Relaxed structures from a DFT study of the (111) twin boundary in MnP-type NiSi

They can include metastable forms and reference structures, such as a clean host or a free molecule. Learned potentials proposed many of the starting structures, and made any amorphous part.

One form of the boundary (40 Ni and 40 Si atoms), relaxed in r2SCAN:
80
Lattice="6.1081 0 0 -1.8314 6.2326 0 0 0 25.063" pbc="T T T"
Ni 1.24 4.009 0.166
Si 2.656 5.762 0.287
Si -0.989 4.774 0.425
Ni 2.237 0.316 0.501
Si 0.525 1.838 0.702
Ni 4.395 1.551 1.414
Ni 3.399 3.987 1.725
Si 1.08 3.728 2.463
Si 3.275 6.025 2.739
Si 2.644 0.845 2.764
Ni -0.621 5.266 2.797
Ni 0.411 1.524 2.982
Si 4.813 3.073 3.293
Ni 2.448 2.752 4.004
Ni 1.579 5.329 4.07
Si 3.73 1.172 5.068
Ni 3.792 6.054 5.07
Si -0.292 5.127 5.312
Si 0.353 1.935 5.384
Ni 4.586 3.298 5.603
Si 2.513 4.224 5.717
Ni 2.379 2.171 6.576
Ni 1.405 5.925 6.724
Si 5.59 0.043 7.388
Ni -0.655 4.71 7.716
Ni 0.163 2.206 7.944
Si 4.054 2.967 7.915
Si 1.585 3.978 7.963
Si 1.854 0.658 8.244
Ni 4.178 0.941 8.957
Ni 3.348 4.721 9.275
Si -0.527 5.002 9.998
Ni 1.185 3.478 10.203
Si -0.214 1.704 10.284
Si 3.445 2.704 10.401
Ni 2.026 0.949 10.523
Si 1.918 5.662 10.748
Ni 4.173 5.962 11.484
Ni -0.946 3.435 11.746
Si 1.313 3.745 12.477
Ni 3.037 2.224 12.698
Si 1.621 0.47 12.819
Si 5.266 1.459 12.957
Ni 2.04 5.917 13.032
Si 3.752 4.395 13.233
Ni -0.119 4.682 13.945
Ni 0.878 2.246 14.256
Si 3.197 2.505 14.995
Si 1.002 0.208 15.271
Ni 4.898 0.967 15.328
Si 1.632 5.388 15.296
Ni 3.866 4.709 15.514
Si -0.536 3.159 15.824
Ni 1.829 3.48 16.536
Ni 2.697 0.903 16.602
Ni 0.485 0.178 17.601
Si 0.546 5.061 17.599
Si 4.568 1.106 17.844
Si 3.923 4.298 17.915
Ni -0.309 2.934 18.135
Si 1.763 2.009 18.248
Ni 1.898 4.061 19.107
Ni 2.872 0.307 19.256
Si -1.313 6.19 19.92
Ni 4.931 1.523 20.247
Si 0.223 3.265 20.446
Si 2.692 2.255 20.494
Ni 4.114 4.027 20.475
Si 2.423 5.575 20.775
Ni 0.099 5.292 21.489
Ni 0.929 1.512 21.807
Si 4.803 1.23 22.529
Ni 3.092 2.755 22.735
Si 4.491 4.529 22.816
Si 0.832 3.529 22.932
Ni 2.251 5.283 23.055
Si 2.358 0.571 23.279
Ni 0.104 0.271 24.015
Ni 5.222 2.798 24.278
Si 2.964 2.487 25.009

One form of the boundary (40 Ni and 40 Si atoms), relaxed in r2SCAN:
80
Lattice="6.1081 0 0 -1.8314 6.2326 0 0 0 25.4229" pbc="T T T"
Si 0.306 3.436 0.262
Ni -1.4 4.967 0.477
Si 1.824 0.501 0.62
Si 2.453 5.732 0.699
Ni 5.677 1.266 0.842
Si 3.97 2.797 1.057
Ni 1.711 2.492 1.772
Ni 0.729 4.985 2.023
Si 4.582 4.697 2.766
Ni 2.858 6.223 3.013
Si -0.007 1.734 3.127
Si 2.459 0.751 3.207
Ni 3.852 2.537 3.343
Si 2.139 4.056 3.513
Ni -0.135 3.706 4.258
Ni -1.108 6.218 4.527
Si 2.778 5.884 5.362
Ni 2.873 1.191 5.462
Si 0.651 1.968 5.682
Si 4.312 2.987 5.715
Ni 2.096 3.68 5.715
Si 0.366 5.224 5.882
Ni 5.07 1.219 7.015
Ni 4.174 4.919 7.015
Si 0.366 5.224 8.148
Si 0.651 1.968 8.348
Si 4.312 2.987 8.315
Ni 2.096 3.68 8.315
Ni 2.873 1.191 8.568
Si 2.778 5.884 8.669
Ni -1.108 6.218 9.503
Ni -0.135 3.706 9.773
Si 2.139 4.056 10.518
Ni 3.852 2.537 10.688
Si 2.459 0.751 10.823
Si -0.007 1.734 10.903
Ni 2.858 6.223 11.017
Si 4.582 4.697 11.265
Ni 0.729 4.985 12.007
Ni 1.711 2.492 12.258
Si 3.97 2.797 12.973
Ni 5.677 1.266 13.188
Si 2.453 5.732 13.331
Si 1.824 0.501 13.411
Ni -1.4 4.967 13.554
Si 0.306 3.436 13.769
Ni 2.566 3.741 14.484
Ni 3.548 1.248 14.735
Si -0.305 1.535 15.477
Ni 1.418 0.01 15.725
Si 4.283 4.499 15.839
Si 1.817 5.481 15.919
Ni 0.425 3.695 16.054
Si 2.138 2.177 16.224
Ni 4.411 2.527 16.969
Ni 5.385 0.015 17.239
Si 1.499 0.349 18.073
Ni 1.403 5.041 18.174
Ni 2.18 2.553 18.427
Si -0.035 3.245 18.426
Si 3.626 4.264 18.394
Si 3.911 1.009 18.594
Ni 0.103 1.314 19.727
Ni -0.793 5.013 19.727
Si 3.911 1.009 20.86
Ni 2.18 2.553 21.027
Si -0.035 3.245 21.027
Si 3.626 4.264 21.059
Ni 1.403 5.041 21.28
Si 1.499 0.349 21.38
Ni 5.385 0.015 22.215
Ni 4.411 2.527 22.484
Si 2.138 2.177 23.229
Ni 0.425 3.695 23.399
Si 1.817 5.481 23.534
Si 4.283 4.499 23.615
Ni 1.418 0.01 23.729
Si -0.305 1.535 23.976
Ni 3.548 1.248 24.719
Ni 2.566 3.741 24.97

One form of the boundary (40 Ni and 40 Si atoms), relaxed in r2SCAN:
80
Lattice="6.1081 0 0 -1.8314 6.2326 0 0 0 25.063" pbc="T T T"
Ni 1.113 4.065 0.156
Si 2.531 5.82 0.279
Si -1.128 4.82 0.395
Ni 2.102 0.361 0.476
Si 0.391 1.886 0.682
Ni 4.266 1.604 1.405
Ni 3.264 4.057 1.723
Si 0.94 3.774 2.436
Si 2.502 0.862 2.717
Ni -0.751 5.322 2.735
Si 3.14 6.083 2.765
Ni 0.263 1.593 2.963
Si 4.676 3.159 3.292
Ni 2.322 2.809 3.956
Ni 1.464 5.288 4.104
Si 3.43 1.108 4.963
Ni 5.502 0.182 5.077
Si -0.561 5.052 5.296
Si 0.623 2.011 5.366
Ni 4.707 2.939 5.611
Si 2.814 4.289 5.613
Ni 2.494 2.213 6.609
Ni 1.53 5.868 6.675
Si 3.895 6.19 7.387
Ni -0.507 4.64 7.698
Ni 0.292 2.15 7.883
Si 4.189 2.909 7.941
Si 1.727 3.961 7.915
Si 1.993 0.612 8.216
Ni 4.313 0.871 8.955
Ni 3.478 4.667 9.266
Si -0.393 4.955 9.978
Ni 1.319 3.432 10.179
Si -0.076 1.658 10.255
Si 3.569 2.646 10.392
Ni 2.153 0.893 10.514
Si 2.046 5.604 10.734
Ni 4.305 5.914 11.465
Ni -0.814 3.388 11.728
Si 1.44 3.688 12.463
Ni 3.164 2.167 12.688
Si 1.746 0.413 12.811
Si 5.404 1.413 12.927
Ni 2.174 5.871 13.008
Si 3.885 4.347 13.213
Ni 0.011 4.628 13.936
Ni 1.012 2.176 14.254
Si 3.337 2.458 14.967
Si 1.774 5.371 15.248
Si 1.136 0.149 15.297
Ni 5.027 0.911 15.267
Ni 4.014 4.639 15.495
Si -0.399 3.073 15.823
Ni 1.954 3.423 16.487
Ni 2.812 0.944 16.635
Si 0.847 5.125 17.495
Ni -1.225 6.051 17.608
Si 4.838 1.181 17.827
Si 3.653 4.221 17.897
Si 1.463 1.944 18.145
Ni -0.43 3.293 18.142
Ni 1.783 4.019 19.141
Ni 2.747 0.364 19.207
Si 0.381 0.043 19.919
Ni 4.784 1.593 20.23
Si 2.55 2.272 20.447
Ni 3.984 4.083 20.414
Si 0.088 3.324 20.472
Si 2.283 5.621 20.748
Ni -0.036 5.362 21.486
Ni 0.799 1.565 21.798
Si 4.67 1.278 22.51
Ni 2.958 2.8 22.71
Si 4.352 4.575 22.786
Si 0.707 3.587 22.924
Ni 2.123 5.34 23.045
Si 2.231 0.629 23.266
Ni -0.028 0.318 23.997
Ni 5.09 2.845 24.259
Si 2.836 2.545 24.995

One form of the boundary (80 Ni and 80 Si atoms), relaxed in r2SCAN:
160
Lattice="7.9396 -6.2326 0 4.2767 6.2326 0 0 0 25.0812" pbc="T T T"
Ni 3.152 0.266 0.514
Ni 9.247 0.266 0.488
Ni 2.151 2.793 0.76
Ni 8.277 2.783 0.772
Si 7.837 -3.741 1.47
Si 6.006 2.48 1.49
Ni 6.118 -2.229 1.74
Ni 4.278 3.998 1.714
Si 1.43 -0.486 1.847
Si 7.528 -0.47 1.832
Si 3.888 -1.473 1.99
Si 9.988 -1.464 1.956
Ni 11.384 0.304 2.011
Ni 5.271 0.31 2.057
Si 3.566 1.828 2.257
Si 9.688 1.828 2.263
Ni 1.342 1.552 2.944
Ni 7.446 1.554 2.953
Ni 8.282 -2.243 3.26
Ni 6.428 3.986 3.266
Si 5.966 -2.476 4.049
Si 4.097 3.694 4.011
Si 7.557 -5.404 4.2
Ni 10.324 -1.011 4.311
Si 1.974 -0.221 4.342
Si 8.156 -0.199 4.289
Si 5.707 0.828 4.32
Ni 4.247 -0.951 4.352
Ni 3.44 1.492 4.547
Ni 9.581 1.536 4.546
Si 7.859 3.099 4.809
Si 9.637 -3.236 4.882
Ni 7.375 -3.457 5.508
Ni 5.503 2.754 5.539
Ni 4.485 5.303 5.62
Ni 6.522 -0.889 5.674
Si 11.1 0.772 6.451
Ni 2.584 -0.156 6.608
Ni 8.803 -0.007 6.59
Si 6.835 1.213 6.618
Si 10.537 -1.534 6.869
Si 4.608 -1.036 6.87
Si 3.624 1.825 6.901
Ni 7.563 3.426 7.092
Ni 9.542 -3.446 7.223
Si 7.708 -1.982 7.201
Si 5.518 4.294 7.23
Si 9.298 2.096 7.316
Ni 7.223 -3.998 8.126
Ni 5.497 2.216 8.136
Ni 4.429 5.971 8.201
Ni 6.348 -0.319 8.258
Si 2.507 0.039 8.907
Si 8.661 0.052 8.969
Ni 4.254 -1.503 9.263
Ni 10.343 -1.543 9.285
Ni 3.218 2.204 9.429
Si 8.924 -3.293 9.495
Si 6.502 -2.231 9.486
Si 7.163 2.982 9.471
Si 4.64 4.021 9.486
Ni 9.4 2.204 9.653
Si 11.071 0.634 9.809
Si 4.926 0.676 9.771
Ni 1.143 0.928 10.518
Ni 7.232 0.951 10.522
Ni 2.135 -1.5 10.813
Ni 8.242 -1.511 10.83
Si 4.372 -1.225 11.541
Si 10.47 -1.219 11.566
Ni 4.243 3.489 11.727
Ni 6.088 -2.745 11.758
Si 2.862 1.707 11.812
Si 8.935 1.718 11.905
Si 8.347 -3.531 11.961
Si 6.497 2.722 11.961
Ni 6.911 -5.275 12.089
Ni 5.094 0.956 12.072
Si 6.815 -0.57 12.31
Si 4.982 5.663 12.288
Ni 2.969 -0.266 13.029
Ni 9.064 -0.266 13.055
Ni 3.939 -2.783 13.312
Ni 10.065 -2.793 13.3
Si 6.21 -2.48 14.03
Si 4.379 3.741 14.01
Ni 7.938 -3.998 14.255
Ni 6.098 2.229 14.281
Si 4.688 0.47 14.373
Si 10.786 0.486 14.388
Si 2.228 1.464 14.496
Si 8.328 1.473 14.531
Ni 0.833 -0.304 14.552
Ni 6.946 -0.31 14.597
Si 2.528 -1.828 14.804
Si 8.651 -1.828 14.798
Ni 4.77 -1.554 15.494
Ni 10.875 -1.552 15.485
Ni 5.789 -3.986 15.806
Ni 3.935 2.243 15.801
Si 8.119 -3.694 16.551
Si 6.25 2.476 16.589
Si 4.659 5.404 16.74
Si 4.06 0.199 16.829
Si 6.509 -0.828 16.86
Si 10.242 0.221 16.882
Ni 1.893 1.011 16.851
Ni 7.969 0.951 16.892
Ni 2.636 -1.536 17.087
Ni 8.777 -1.492 17.087
Si 4.358 -3.099 17.35
Si 2.58 3.236 17.423
Ni 4.842 3.457 18.049
Ni 6.713 -2.754 18.08
Ni 7.731 -5.303 18.161
Ni 5.694 0.889 18.214
Si 1.117 -0.772 18.992
Ni 3.413 0.007 19.131
Ni 9.632 0.156 19.149
Si 5.381 -1.213 19.158
Si 8.592 -1.825 19.441
Si 7.608 1.036 19.411
Si 1.679 1.534 19.409
Ni 4.653 -3.426 19.632
Si 4.508 1.982 19.741
Si 6.698 -4.294 19.77
Ni 2.675 3.446 19.763
Si 2.918 -2.096 19.856
Ni 7.787 -5.971 20.742
Ni 6.719 -2.216 20.677
Ni 4.993 3.998 20.667
Ni 5.869 0.319 20.799
Si 9.71 -0.039 21.447
Si 3.555 -0.052 21.51
Ni 1.873 1.543 21.826
Ni 7.963 1.503 21.803
Si 7.576 -4.021 22.027
Si 5.054 -2.982 22.012
Ni 8.998 -2.204 21.97
Si 5.714 2.231 22.026
Si 3.292 3.293 22.035
Ni 2.817 -2.204 22.194
Si 7.291 -0.676 22.312
Si 1.145 -0.634 22.35
Ni 4.985 -0.951 23.062
Ni 11.073 -0.928 23.058
Ni 3.974 1.511 23.371
Ni 10.081 1.5 23.354
Si 1.747 1.219 24.107
Si 7.844 1.225 24.081
Ni 7.974 -3.489 24.268
Ni 6.128 2.745 24.299
Si 3.281 -1.718 24.445
Si 9.354 -1.707 24.353
Si 5.72 -2.722 24.502
Si 3.87 3.531 24.502
Ni 7.122 -0.956 24.613
Ni 5.305 5.275 24.629
Si 7.234 -5.663 24.828
Si 5.402 0.57 24.85

One form of the boundary (40 Ni and 40 Si atoms), relaxed in r2SCAN:
80
Lattice="6.1081 0 0 -1.8314 6.2326 0 0 0 25.1642" pbc="T T T"
Ni 4.705 2.474 0.104
Si -0.001 4.239 0.234
Si 2.453 3.242 0.285
Ni 3.859 5.005 0.421
Si 3.976 0.291 0.657
Ni 1.725 0 1.361
Ni 0.739 2.492 1.629
Si 4.569 2.17 2.39
Ni 2.849 3.693 2.558
Si 4.293 5.446 2.714
Si 0.635 4.489 2.831
Ni 2.054 6.218 2.955
Si 2.163 1.543 3.09
Ni -0.148 1.174 3.904
Ni 4.974 3.714 4.069
Si 4.211 0.579 5.303
Ni 2.071 1.176 5.303
Si 0.545 2.818 5.303
Si 2.953 3.377 5.303
Ni 1.11 4.952 5.303
Si -1.155 5.665 5.303
Ni 4.974 3.714 6.538
Ni -0.148 1.174 6.702
Si 2.163 1.543 7.516
Ni 2.054 6.218 7.651
Si 0.635 4.489 7.775
Si 4.293 5.446 7.892
Ni 2.849 3.693 8.048
Si 4.569 2.17 8.217
Ni 0.739 2.492 8.977
Ni 1.725 0 9.245
Si 3.976 0.291 9.95
Ni 3.859 5.005 10.185
Si 2.453 3.242 10.321
Si -0.001 4.239 10.373
Ni 4.705 2.474 10.503
Si 0.308 0.944 10.725
Ni 2.569 1.239 11.466
Ni 1.708 4.994 11.722
Si 3.968 5.288 12.464
Ni -0.428 3.759 12.686
Si 4.277 1.993 12.816
Si 1.823 2.991 12.867
Ni 0.417 1.228 13.003
Si 0.3 5.942 13.239
Ni 4.383 0 13.943
Ni 3.538 3.74 14.211
Si -0.292 4.063 14.972
Ni 1.427 2.539 15.14
Si -0.016 0.786 15.296
Si 3.641 1.743 15.413
Ni 2.223 0.015 15.538
Si 2.113 4.69 15.672
Ni 4.425 5.058 16.487
Ni -0.697 2.519 16.651
Si 5.432 0.568 17.885
Ni 3.166 1.28 17.885
Si 1.324 2.855 17.885
Si 3.731 3.414 17.885
Ni 2.206 5.056 17.885
Si 0.066 5.654 17.885
Ni -0.697 2.519 19.12
Ni 4.425 5.058 19.284
Si 2.113 4.69 20.098
Ni 2.223 0.015 20.233
Si 3.641 1.743 20.357
Si -0.016 0.786 20.474
Ni 1.427 2.539 20.63
Si -0.292 4.063 20.799
Ni 3.538 3.74 21.56
Ni 4.383 0 21.827
Si 0.3 5.942 22.532
Ni 0.417 1.228 22.767
Si 1.823 2.991 22.903
Si 4.277 1.993 22.955
Ni -0.428 3.759 23.085
Si 3.968 5.288 23.307
Ni 1.708 4.994 24.049
Ni 2.569 1.239 24.304
Si 0.308 0.944 25.046

The boundary's supercell (120 Ni and 120 Si atoms), relaxed in r2SCAN:
240
Lattice="10.3848 6.2326 0 -7.9396 6.2326 0 0 0 25.4229" pbc="T T T"
Si 0.306 3.436 0.26
Si -1.526 9.67 0.26
Si 4.582 9.669 0.259
Ni -1.401 4.968 0.476
Ni 4.707 4.969 0.476
Ni 2.876 11.201 0.476
Si -6.116 6.734 0.619
Si -0.008 6.735 0.619
Si 6.1 6.735 0.618
Si -3.657 5.733 0.698
Si 2.451 5.734 0.698
Si 8.559 5.734 0.699
Ni -0.433 1.267 0.842
Ni -2.265 7.5 0.841
Ni 3.843 7.501 0.841
Si -2.14 2.799 1.057
Si 3.969 2.799 1.058
Si 2.137 9.031 1.057
Ni 1.71 2.492 1.772
Ni -0.122 8.725 1.772
Ni 5.986 8.725 1.772
Ni -5.382 4.988 2.023
Ni 0.726 4.988 2.024
Ni 6.834 4.989 2.024
Si -1.529 4.701 2.765
Si 4.578 4.701 2.765
Si 2.747 10.933 2.765
Ni -3.253 6.225 3.013
Ni 2.855 6.225 3.012
Ni 8.963 6.225 3.013
Si -0.011 1.737 3.126
Si -1.844 7.97 3.126
Si 4.265 7.971 3.125
Si -5.484 6.986 3.211
Si 0.625 6.987 3.212
Si 6.733 6.987 3.212
Ni -2.263 2.542 3.346
Ni 3.845 2.541 3.346
Ni 2.014 8.774 3.345
Si -3.974 4.06 3.512
Si 2.134 4.06 3.512
Si 0.303 10.293 3.513
Ni -0.139 3.709 4.256
Ni 5.968 3.709 4.256
Ni 4.137 9.942 4.256
Ni -7.224 6.222 4.53
Ni -1.115 6.223 4.529
Ni 4.991 6.224 4.528
Si -3.337 5.889 5.362
Si 2.771 5.888 5.362
Si 8.879 5.889 5.362
Ni -5.076 7.428 5.475
Ni 1.033 7.429 5.475
Ni 7.14 7.429 5.475
Si 0.642 1.974 5.68
Si -1.802 2.993 5.715
Si 4.306 2.993 5.715
Ni -4.018 3.684 5.717
Ni 2.09 3.683 5.716
Si -1.19 8.207 5.679
Si 4.918 8.207 5.678
Si 2.474 9.226 5.714
Ni 0.258 9.917 5.718
Si -5.749 5.226 5.881
Si 0.359 5.226 5.88
Si 6.466 5.227 5.879
Ni -1.044 1.224 7.014
Ni -1.936 4.925 7.014
Ni 4.174 4.927 7.014
Ni -2.875 7.457 7.014
Ni 3.233 7.457 7.013
Ni 2.342 11.158 7.015
Si -5.748 5.223 8.148
Si 0.361 5.222 8.147
Si 6.471 5.222 8.147
Si 0.644 1.972 8.348
Si -1.8 2.992 8.315
Si 4.308 2.993 8.314
Ni -4.016 3.682 8.313
Ni 2.092 3.682 8.313
Si -1.188 8.204 8.35
Si 4.92 8.205 8.35
Si 2.476 9.225 8.315
Ni 0.261 9.914 8.315
Ni -5.074 7.427 8.552
Ni 1.034 7.426 8.553
Ni 7.142 7.426 8.552
Si -3.335 5.888 8.667
Si 2.773 5.887 8.667
Si 8.881 5.887 8.668
Ni -7.221 6.221 9.499
Ni -1.112 6.22 9.5
Ni 4.996 6.22 9.498
Ni -0.137 3.707 9.773
Ni 5.972 3.706 9.773
Ni 4.14 9.94 9.774
Si -3.971 4.058 10.516
Si 2.138 4.058 10.517
Si 0.306 10.291 10.518
Ni -2.261 2.538 10.683
Ni 3.848 2.539 10.683
Ni 2.017 8.771 10.683
Si -5.48 6.984 10.816
Si 0.627 6.984 10.817
Si 6.735 6.984 10.817
Si -0.009 1.735 10.904
Si -1.84 7.967 10.904
Si 4.268 7.967 10.903
Ni -3.249 6.223 11.016
Ni 2.859 6.223 11.016
Ni 8.966 6.223 11.017
Si -1.527 4.698 11.265
Si 4.582 4.698 11.264
Si 2.75 10.931 11.265
Ni -5.38 4.986 12.004
Ni 0.728 4.985 12.005
Ni 6.836 4.985 12.006
Ni 1.713 2.49 12.257
Ni -0.119 8.722 12.257
Ni 5.989 8.723 12.256
Si -2.137 2.796 12.971
Si 3.972 2.795 12.971
Si 2.139 9.029 12.971
Ni -0.431 1.264 13.188
Ni -2.262 7.496 13.188
Ni 3.846 7.497 13.187
Si -3.655 5.731 13.33
Si 2.454 5.73 13.33
Si 8.561 5.731 13.331
Si -6.113 6.731 13.41
Si -0.005 6.731 13.41
Si 6.102 6.732 13.41
Ni -1.398 4.965 13.553
Ni 4.71 4.965 13.553
Ni 2.879 11.198 13.554
Si 0.309 3.434 13.769
Si -1.523 9.666 13.769
Si 4.585 9.667 13.769
Ni -3.541 3.74 14.483
Ni 2.567 3.74 14.484
Ni 0.735 9.973 14.484
Ni -4.388 7.476 14.735
Ni 1.72 7.477 14.735
Ni 7.827 7.477 14.735
Si -0.302 1.532 15.476
Si -2.133 7.765 15.476
Si 3.975 7.764 15.476
Ni -6.518 6.24 15.725
Ni -0.41 6.24 15.723
Ni 5.699 6.24 15.724
Si -1.82 4.495 15.836
Si 4.289 4.495 15.837
Si 2.457 10.728 15.837
Si -4.287 5.478 15.923
Si 1.821 5.478 15.923
Si 7.929 5.479 15.923
Ni 0.432 3.691 16.057
Ni -1.399 9.924 16.058
Ni 4.708 9.924 16.058
Si 2.143 2.173 16.224
Si 0.311 8.405 16.224
Si 6.419 8.406 16.224
Ni -1.692 2.523 16.967
Ni -3.523 8.757 16.968
Ni 2.584 8.757 16.968
Ni -2.546 6.241 17.24
Ni 3.561 6.242 17.241
Ni 9.669 6.243 17.241
Si -6.434 6.577 18.073
Si -0.326 6.577 18.073
Si 5.782 6.576 18.073
Ni -4.695 5.036 18.187
Ni 1.413 5.036 18.186
Ni 7.521 5.037 18.187
Ni 2.188 2.548 18.429
Si -0.029 3.239 18.425
Si -2.473 4.258 18.39
Si 3.635 4.258 18.391
Ni 0.355 8.782 18.428
Ni 6.463 8.781 18.428
Si -1.861 9.472 18.427
Si 4.247 9.472 18.427
Si 1.803 10.491 18.391
Si -4.021 7.238 18.591
Si 2.086 7.239 18.591
Si 8.194 7.239 18.592
Ni 0.104 1.308 19.726
Ni -0.788 5.008 19.725
Ni 5.32 5.008 19.726
Ni -1.729 7.538 19.725
Ni 4.381 7.54 19.725
Ni 3.489 11.241 19.725
Si -4.025 7.243 20.859
Si 2.084 7.243 20.859
Si 8.193 7.242 20.859
Ni 2.185 2.551 21.026
Si -0.031 3.241 21.026
Ni 0.353 8.783 21.024
Ni 6.462 8.783 21.024
Si -1.863 9.472 21.026
Si 4.245 9.473 21.026
Si -2.474 4.261 21.061
Si 3.633 4.261 21.061
Si 1.802 10.493 21.06
Ni -4.697 5.039 21.264
Ni 1.411 5.039 21.265
Ni 7.519 5.038 21.263
Si -6.436 6.578 21.379
Si -0.328 6.578 21.379
Si 5.781 6.578 21.379
Ni -2.551 6.246 22.209
Ni 3.558 6.245 22.211
Ni 9.666 6.244 22.211
Ni -1.694 2.525 22.485
Ni -3.526 8.759 22.484
Ni 2.582 8.759 22.485
Si 2.139 2.175 23.23
Si 0.307 8.407 23.228
Si 6.416 8.407 23.228
Ni 0.429 3.694 23.394
Ni -1.403 9.926 23.394
Ni 4.706 9.927 23.394
Si -4.29 5.481 23.529
Si 1.818 5.481 23.529
Si 7.925 5.481 23.527
Si -1.823 4.498 23.614
Si 4.285 4.498 23.615
Si 2.454 10.73 23.615
Ni -6.521 6.242 23.728
Ni -0.413 6.242 23.727
Ni 5.695 6.243 23.728
Si -0.305 1.534 23.977
Si -2.137 7.767 23.976
Si 3.972 7.767 23.976
Ni -4.391 7.48 24.717
Ni 1.717 7.48 24.716
Ni 7.826 7.48 24.716
Ni -3.543 3.743 24.968
Ni 2.564 3.743 24.969
Ni 0.733 9.975 24.968

The cleaved cell (40 Ni and 40 Si atoms), relaxed in r2SCAN:
80
Lattice="6.1081 0 0 -1.8314 6.2326 0 0 0 38.4229" pbc="T T F"
Ni 5.138 1.008 7.169
Ni 4.398 4.899 7.532
Si 0.469 5.259 7.856
Si 0.709 1.935 8.2
Si 4.305 2.804 8.153
Ni 2.147 3.654 8.279
Ni 2.855 1.139 8.542
Si 2.741 5.821 8.719
Ni -1.055 6.219 9.477
Ni -0.149 3.716 9.585
Si 2.08 4.03 10.463
Ni 3.841 2.54 10.586
Si 2.451 0.76 10.782
Si -0.008 1.762 10.78
Ni 2.86 6.222 10.982
Si 4.584 4.675 11.154
Ni 0.709 5 11.95
Ni 1.681 2.504 12.199
Si 3.939 2.818 12.877
Ni 5.656 1.296 13.107
Si 1.795 0.52 13.339
Si 2.426 5.763 13.274
Ni -1.435 4.987 13.462
Si 0.272 3.457 13.693
Ni 2.54 3.763 14.405
Ni 3.525 1.277 14.659
Si -0.328 1.559 15.399
Ni 1.389 0.035 15.649
Si 4.26 4.519 15.753
Si 1.794 5.508 15.84
Ni 0.401 3.724 15.977
Si 2.113 2.203 16.148
Ni 4.388 2.549 16.889
Ni 5.364 0.034 17.166
Si 1.48 0.371 17.992
Ni 1.385 5.062 18.101
Si -0.055 3.265 18.344
Si 3.607 4.282 18.312
Ni 2.162 2.571 18.355
Si 3.89 1.031 18.513
Ni 0.085 1.333 19.647
Ni -0.811 5.036 19.646
Si 3.9 1.037 20.777
Ni 2.168 2.575 20.944
Si -0.048 3.268 20.941
Si 3.614 4.283 20.978
Ni 1.395 5.064 21.18
Si 1.491 0.372 21.298
Ni 5.379 0.038 22.119
Ni 4.4 2.553 22.402
Si 2.127 2.203 23.146
Ni 0.416 3.723 23.301
Si 1.807 5.508 23.442
Si 4.276 4.525 23.539
Ni 1.402 0.037 23.649
Si -0.313 1.562 23.885
Ni 3.542 1.274 24.628
Ni 2.556 3.764 24.879
Si 0.295 3.455 25.59
Ni -1.419 4.992 25.84
Si 1.825 0.513 25.961
Si 2.446 5.762 26.009
Ni 5.684 1.295 26.177
Si 3.961 2.82 26.388
Ni 1.706 2.502 27.099
Ni 0.74 4.982 27.33
Si 4.603 4.683 28.147
Ni 2.894 6.215 28.29
Si 2.462 0.722 28.53
Si 0.033 1.733 28.498
Ni 3.866 2.501 28.651
Si 2.151 4.055 28.837
Ni -0.108 3.718 29.616
Ni -1.079 6.206 29.919
Si 2.889 5.881 30.675
Ni 2.859 1.123 30.755
Si 4.343 2.758 31.01
Ni 2.203 3.614 31.002
Si 0.62 1.977 31.057
Si 0.606 5.21 31.254

The cleaved cell (40 Ni and 40 Si atoms), relaxed in r2SCAN:
80
Lattice="6.1081 0 0 -1.8314 6.2326 0 0 0 38.4229" pbc="T T F"
Ni 5.035 1.196 7
Si 0.543 5.266 7.76
Si 0.683 1.975 7.962
Si 4.239 2.965 8.041
Ni 2.112 3.659 8.057
Ni 2.841 1.165 8.299
Si 2.854 5.793 8.415
Ni -1.082 6.207 9.147
Ni -0.14 3.727 9.394
Si 2.122 4.039 10.233
Ni 3.861 2.515 10.396
Si 2.459 0.734 10.519
Si 0.02 1.748 10.538
Ni 2.888 6.218 10.739
Si 4.598 4.686 10.904
Ni 0.723 4.989 11.713
Ni 1.695 2.497 11.956
Si 3.952 2.821 12.661
Ni 5.672 1.294 12.87
Si 2.434 5.764 13.033
Si 1.811 0.513 13.09
Ni -1.432 4.992 13.211
Si 0.282 3.455 13.457
Ni 2.546 3.767 14.168
Ni 3.531 1.275 14.419
Si -0.323 1.562 15.162
Ni 1.392 0.037 15.401
Si 4.266 4.524 15.511
Si 1.798 5.509 15.606
Ni 0.407 3.724 15.743
Si 2.118 2.203 15.904
Ni 4.392 2.552 16.647
Ni 5.371 0.037 16.93
Si 1.484 0.372 17.75
Ni 1.389 5.064 17.867
Ni 2.162 2.575 18.107
Si -0.054 3.267 18.106
Si 3.609 4.282 18.072
Si 3.892 1.035 18.271
Ni 0.085 1.333 19.403
Ni -0.812 5.036 19.404
Si 3.895 1.031 20.536
Ni 2.165 2.572 20.696
Si -0.051 3.267 20.704
Si 3.609 4.282 20.737
Ni 1.389 5.063 20.949
Si 1.484 0.371 21.057
Ni 5.371 0.035 21.881
Ni 4.395 2.549 22.16
Si 2.122 2.203 22.902
Ni 0.408 3.724 23.069
Si 1.803 5.507 23.212
Si 4.267 4.52 23.293
Ni 1.398 0.034 23.402
Si -0.319 1.56 23.645
Ni 3.535 1.276 24.392
Ni 2.55 3.764 24.642
Si 0.283 3.457 25.353
Ni -1.426 4.984 25.587
Si 1.808 0.515 25.712
Si 2.437 5.761 25.785
Ni 5.668 1.293 25.934
Si 3.947 2.815 26.172
Ni 1.692 2.506 26.845
Ni 0.723 4.994 27.097
Si 4.582 4.676 27.891
Ni 2.864 6.217 28.086
Si -0.003 1.751 28.244
Si 2.448 0.75 28.261
Ni 3.841 2.525 28.46
Si 2.109 4.046 28.598
Ni -0.115 3.722 29.399
Ni -1.063 6.223 29.588
Ni 2.856 1.085 30.507
Si 2.832 5.889 30.453
Si 0.676 1.955 30.792
Ni 2.236 3.608 30.756
Si 4.411 2.604 30.88
Si 0.55 5.188 31.145
Ni 4.489 4.72 31.422
